Relaxed structures: Ca4Sn2N

In Ca4Sn2N, one N atom in 4 was replaced by C, O or P. All runs used one cell of 28 atoms, in which the atoms and the lattice relaxed.

Ca4Sn2N (I41/amd), relaxed in PBEsol (our DFT code):
{"group": "I4_1/amd", "origin": 2, "cell": {"a": 4.83, "c": 28.643}, "sites": [["Ca", "8e", 0, 0.25, 0.1271], ["Ca", "8e", 0, 0.25, 0.293], ["N", "4b", 0, 0.25, 0.375], ["Sn", "8e", 0, 0.25, 0.7891]]}

Ca4Sn2N (I41/amd), relaxed in HSE06 (our DFT code):
{"group": "I4_1/amd", "origin": 2, "cell": {"a": 4.882, "c": 29.077}, "sites": [["Ca", "8e", 0, 0.25, 0.1274], ["Ca", "8e", 0, 0.25, 0.2934], ["N", "4b", 0, 0.25, 0.375], ["Sn", "8e", 0, 0.25, 0.7884]]}

Ca4Sn2N (I41/amd), relaxed in HSE12s (our DFT code):
{"group": "I4_1/amd", "origin": 2, "cell": {"a": 4.881, "c": 29.129}, "sites": [["Ca", "8e", 0, 0.25, 0.1274], ["Ca", "8e", 0, 0.25, 0.2936], ["N", "4b", 0, 0.25, 0.375], ["Sn", "8e", 0, 0.25, 0.7883]]}

Ca4Sn2N (I41/amd), relaxed in LDA (CP2K):
{"group": "I4_1/amd", "origin": 2, "cell": {"a": 4.792, "c": 28.349}, "sites": [["Ca", "8e", 0, 0.25, 0.1273], ["Ca", "8e", 0, 0.25, 0.2926], ["N", "4b", 0, 0.25, 0.375], ["Sn", "8e", 0, 0.25, 0.7896]]}

C substituting for N in Ca4Sn2N (I41/amd), 1 in 4, relaxed in r2SCAN (our DFT code):
{"group": "C222", "cell": {"a": 6.95, "b": 28.882, "c": 6.95}, "sites": [["C", "2c", 0, 0.5, 0.5], ["Ca", "4g", 0, 0.0822, 0], ["Ca", "4g", 0, 0.2479, 0], ["Ca", "4h", 0, 0.2522, 0.5], ["Ca", "4h", 0, 0.4158, 0.5], ["Ca", "8l", 0.2483, 0.0037, 0.2481], ["Ca", "8l", 0.249, 0.1684, 0.2485], ["N", "2a", 0, 0, 0], ["N", "4k", 0.25, 0.25, 0.2493], ["Sn", "4g", 0, 0.4119, 0], ["Sn", "4h", 0, 0.0884, 0.5], ["Sn", "8l", 0.2498, 0.3358, 0.7493]]}

C substituting for N in Ca4Sn2N (I41/amd), 1 in 4, relaxed in PBEsol (our DFT code):
{"group": "C222", "cell": {"a": 6.888, "b": 28.562, "c": 6.888}, "sites": [["C", "2c", 0, 0.5, 0.5], ["Ca", "4g", 0, 0.0824, 0], ["Ca", "4g", 0, 0.2483, 0], ["Ca", "4h", 0, 0.2519, 0.5], ["Ca", "4h", 0, 0.4157, 0.5], ["Ca", "8l", 0.2483, 0.0032, 0.2481], ["Ca", "8l", 0.2488, 0.1682, 0.2487], ["N", "2a", 0, 0, 0], ["N", "4k", 0.25, 0.25, 0.2494], ["Sn", "4g", 0, 0.4119, 0], ["Sn", "4h", 0, 0.0883, 0.5], ["Sn", "8l", 0.2497, 0.336, 0.7496]]}

C substituting for N in Ca4Sn2N (I41/amd), 1 in 4, relaxed in HSE06 (our DFT code):
{"group": "C222", "cell": {"a": 6.973, "b": 28.956, "c": 6.973}, "sites": [["C", "2c", 0, 0.5, 0.5], ["Ca", "4g", 0, 0.082, 0], ["Ca", "4g", 0, 0.248, 0], ["Ca", "4h", 0, 0.2522, 0.5], ["Ca", "4h", 0, 0.4161, 0.5], ["Ca", "8l", 0.2488, 0.0036, 0.2484], ["Ca", "8l", 0.249, 0.1687, 0.2485], ["N", "2a", 0, 0, 0], ["N", "4k", 0.25, 0.25, 0.2491], ["Sn", "4g", 0, 0.4105, 0], ["Sn", "4h", 0, 0.0899, 0.5], ["Sn", "8l", 0.2499, 0.3367, 0.7492]]}

C substituting for N in Ca4Sn2N (I41/amd), 1 in 4, relaxed in HSE12s (our DFT code):
{"group": "C222", "cell": {"a": 6.97, "b": 29.03, "c": 6.97}, "sites": [["C", "2c", 0, 0.5, 0.5], ["Ca", "4g", 0, 0.0818, 0], ["Ca", "4g", 0, 0.2479, 0], ["Ca", "4h", 0, 0.2522, 0.5], ["Ca", "4h", 0, 0.4163, 0.5], ["Ca", "8l", 0.2485, 0.0036, 0.2481], ["Ca", "8l", 0.2489, 0.1689, 0.2486], ["N", "2a", 0, 0, 0], ["N", "4k", 0.25, 0.25, 0.2491], ["Sn", "4g", 0, 0.4104, 0], ["Sn", "4h", 0, 0.09, 0.5], ["Sn", "8l", 0.2498, 0.3368, 0.7492]]}

C substituting for N in Ca4Sn2N (I41/amd), 1 in 4, relaxed in LDA (CP2K):
{"group": "C222", "cell": {"a": 6.83, "b": 28.269, "c": 6.83}, "sites": [["C", "2c", 0, 0.5, 0.5], ["Ca", "4g", 0, 0.0828, 0], ["Ca", "4g", 0, 0.2481, 0], ["Ca", "4h", 0, 0.2521, 0.5], ["Ca", "4h", 0, 0.4154, 0.5], ["Ca", "8l", 0.2482, 0.0035, 0.2482], ["Ca", "8l", 0.2488, 0.1678, 0.2488], ["N", "2a", 0, 0, 0], ["N", "4k", 0.25, 0.25, 0.2496], ["Sn", "4g", 0, 0.4124, 0], ["Sn", "4h", 0, 0.0877, 0.5], ["Sn", "8l", 0.2497, 0.3356, 0.7496]]}

O substituting for N in Ca4Sn2N (I41/amd), 1 in 4, relaxed in r2SCAN (our DFT code):
{"group": "C222", "cell": {"a": 6.856, "b": 29.146, "c": 6.856}, "sites": [["Ca", "4g", 0, 0.0822, 0], ["Ca", "4g", 0, 0.2476, 0], ["Ca", "4h", 0, 0.2524, 0.5], ["Ca", "4h", 0, 0.4172, 0.5], ["Ca", "8l", 0.2474, 0.0021, 0.2472], ["Ca", "8l", 0.2498, 0.1685, 0.2495], ["N", "2a", 0, 0, 0], ["N", "4k", 0.25, 0.25, 0.2498], ["O", "2c", 0, 0.5, 0.5], ["Sn", "4g", 0, 0.4174, 0], ["Sn", "4h", 0, 0.0829, 0.5], ["Sn", "8l", 0.2496, 0.1651, 0.7496]]}

O substituting for N in Ca4Sn2N (I41/amd), 1 in 4, relaxed in PBEsol (our DFT code):
{"group": "C222", "cell": {"a": 6.795, "b": 28.818, "c": 6.795}, "sites": [["Ca", "4g", 0, 0.0824, 0], ["Ca", "4g", 0, 0.2478, 0], ["Ca", "4h", 0, 0.2522, 0.5], ["Ca", "4h", 0, 0.4171, 0.5], ["Ca", "8l", 0.2476, 0.0019, 0.2475], ["Ca", "8l", 0.2497, 0.1683, 0.2496], ["N", "2a", 0, 0, 0], ["N", "4k", 0.25, 0.25, 0.2499], ["O", "2c", 0, 0.5, 0.5], ["Sn", "4g", 0, 0.4167, 0], ["Sn", "4h", 0, 0.0835, 0.5], ["Sn", "8l", 0.2498, 0.1647, 0.7498]]}

O substituting for N in Ca4Sn2N (I41/amd), 1 in 4, relaxed in HSE06 (our DFT code):
{"group": "C222", "cell": {"a": 6.869, "b": 29.266, "c": 6.868}, "sites": [["Ca", "4g", 0, 0.0819, 0], ["Ca", "4g", 0, 0.2475, 0], ["Ca", "4h", 0, 0.2524, 0.5], ["Ca", "4h", 0, 0.4173, 0.5], ["Ca", "8l", 0.2473, 0.0021, 0.2469], ["Ca", "8l", 0.2498, 0.3312, 0.249], ["N", "2a", 0, 0, 0], ["N", "4k", 0.25, 0.25, 0.2493], ["O", "2c", 0, 0.5, 0.5], ["Sn", "4g", 0, 0.4169, 0], ["Sn", "4h", 0, 0.084, 0.5], ["Sn", "8l", 0.2489, 0.1641, 0.7489]]}

O substituting for N in Ca4Sn2N (I41/amd), 1 in 4, relaxed in HSE12s (our DFT code):
{"group": "C222", "cell": {"a": 6.867, "b": 29.304, "c": 6.867}, "sites": [["Ca", "4g", 0, 0.0818, 0], ["Ca", "4g", 0, 0.2475, 0], ["Ca", "4h", 0, 0.2524, 0.5], ["Ca", "4h", 0, 0.4176, 0.5], ["Ca", "8l", 0.2473, 0.0021, 0.2469], ["Ca", "8l", 0.25, 0.1689, 0.2493], ["N", "2a", 0, 0, 0], ["N", "4k", 0.25, 0.25, 0.2496], ["O", "2c", 0, 0.5, 0.5], ["Sn", "4g", 0, 0.4166, 0], ["Sn", "4h", 0, 0.084, 0.5], ["Sn", "8l", 0.2492, 0.1639, 0.7493]]}

O substituting for N in Ca4Sn2N (I41/amd), 1 in 4, relaxed in LDA (CP2K):
{"group": "C222", "cell": {"a": 6.739, "b": 28.531, "c": 6.739}, "sites": [["Ca", "4g", 0, 0.0827, 0], ["Ca", "4g", 0, 0.2476, 0], ["Ca", "4h", 0, 0.2525, 0.5], ["Ca", "4h", 0, 0.4168, 0.5], ["Ca", "8l", 0.2481, 0.002, 0.248], ["Ca", "8l", 0.2497, 0.1678, 0.2497], ["N", "2a", 0, 0, 0], ["N", "4k", 0.25, 0.25, 0.25], ["O", "2c", 0, 0.5, 0.5], ["Sn", "4g", 0, 0.4171, 0], ["Sn", "4h", 0, 0.0829, 0.5], ["Sn", "8l", 0.25, 0.1651, 0.7499]]}

P substituting for N in Ca4Sn2N (I41/amd), 1 in 4, relaxed in r2SCAN (our DFT code):
{"group": "C222", "cell": {"a": 7.05, "b": 29.165, "c": 7.05}, "sites": [["Ca", "4g", 0, 0.0849, 0], ["Ca", "4g", 0, 0.2488, 0], ["Ca", "4h", 0, 0.2525, 0.5], ["Ca", "4h", 0, 0.4078, 0.5], ["Ca", "8l", 0.2343, 0.0046, 0.2337], ["Ca", "8l", 0.2448, 0.1698, 0.2458], ["N", "2a", 0, 0, 0], ["N", "4k", 0.25, 0.25, 0.2485], ["P", "2c", 0, 0.5, 0.5], ["Sn", "4g", 0, 0.4128, 0], ["Sn", "4h", 0, 0.0878, 0.5], ["Sn", "8l", 0.2491, 0.1663, 0.7494]]}

P substituting for N in Ca4Sn2N (I41/amd), 1 in 4, relaxed in PBEsol (our DFT code):
{"group": "C222", "cell": {"a": 6.99, "b": 28.795, "c": 6.99}, "sites": [["Ca", "4g", 0, 0.0849, 0], ["Ca", "4g", 0, 0.2492, 0], ["Ca", "4h", 0, 0.2523, 0.5], ["Ca", "4h", 0, 0.4076, 0.5], ["Ca", "8l", 0.2342, 0.0039, 0.234], ["Ca", "8l", 0.2443, 0.1695, 0.246], ["N", "2a", 0, 0, 0], ["N", "4k", 0.25, 0.25, 0.2489], ["P", "2c", 0, 0.5, 0.5], ["Sn", "4g", 0, 0.4127, 0], ["Sn", "4h", 0, 0.0874, 0.5], ["Sn", "8l", 0.2491, 0.166, 0.7499]]}

P substituting for N in Ca4Sn2N (I41/amd), 1 in 4, relaxed in HSE06 (our DFT code):
{"group": "C222", "cell": {"a": 7.067, "b": 29.28, "c": 7.068}, "sites": [["Ca", "4g", 0, 0.092, 0], ["Ca", "4g", 0, 0.2475, 0], ["Ca", "4h", 0, 0.2512, 0.5], ["Ca", "4h", 0, 0.4151, 0.5], ["Ca", "8l", 0.2345, 0.4954, 0.2669], ["Ca", "8l", 0.2454, 0.3298, 0.2546], ["N", "2c", 0, 0.5, 0.5], ["N", "4k", 0.25, 0.25, 0.2525], ["P", "2a", 0, 0, 0], ["Sn", "4g", 0, 0.4106, 0], ["Sn", "4h", 0, 0.088, 0.5], ["Sn", "8l", 0.2482, 0.3346, 0.7516]]}

P substituting for N in Ca4Sn2N (I41/amd), 1 in 4, relaxed in HSE12s (our DFT code):
{"group": "C222", "cell": {"a": 7.067, "b": 29.346, "c": 7.068}, "sites": [["Ca", "4g", 0, 0.0847, 0], ["Ca", "4g", 0, 0.2488, 0], ["Ca", "4h", 0, 0.2525, 0.5], ["Ca", "4h", 0, 0.4081, 0.5], ["Ca", "8l", 0.2341, 0.0046, 0.2331], ["Ca", "8l", 0.2452, 0.1704, 0.2457], ["N", "2a", 0, 0, 0], ["N", "4k", 0.25, 0.25, 0.2479], ["P", "2c", 0, 0.5, 0.5], ["Sn", "4g", 0, 0.4116, 0], ["Sn", "4h", 0, 0.0894, 0.5], ["Sn", "8l", 0.2486, 0.1653, 0.7488]]}

P substituting for N in Ca4Sn2N (I41/amd), 1 in 4, relaxed in LDA (CP2K):
{"group": "C222", "cell": {"a": 6.935, "b": 28.519, "c": 6.933}, "sites": [["Ca", "4g", 0, 0.0854, 0], ["Ca", "4g", 0, 0.2492, 0], ["Ca", "4h", 0, 0.2525, 0.5], ["Ca", "4h", 0, 0.4072, 0.5], ["Ca", "8l", 0.2342, 0.0044, 0.2342], ["Ca", "8l", 0.2438, 0.1691, 0.2461], ["N", "2a", 0, 0, 0], ["N", "4k", 0.25, 0.25, 0.2491], ["P", "2c", 0, 0.5, 0.5], ["Sn", "4g", 0, 0.4129, 0], ["Sn", "4h", 0, 0.0868, 0.5], ["Sn", "8l", 0.2493, 0.1665, 0.7502]]}
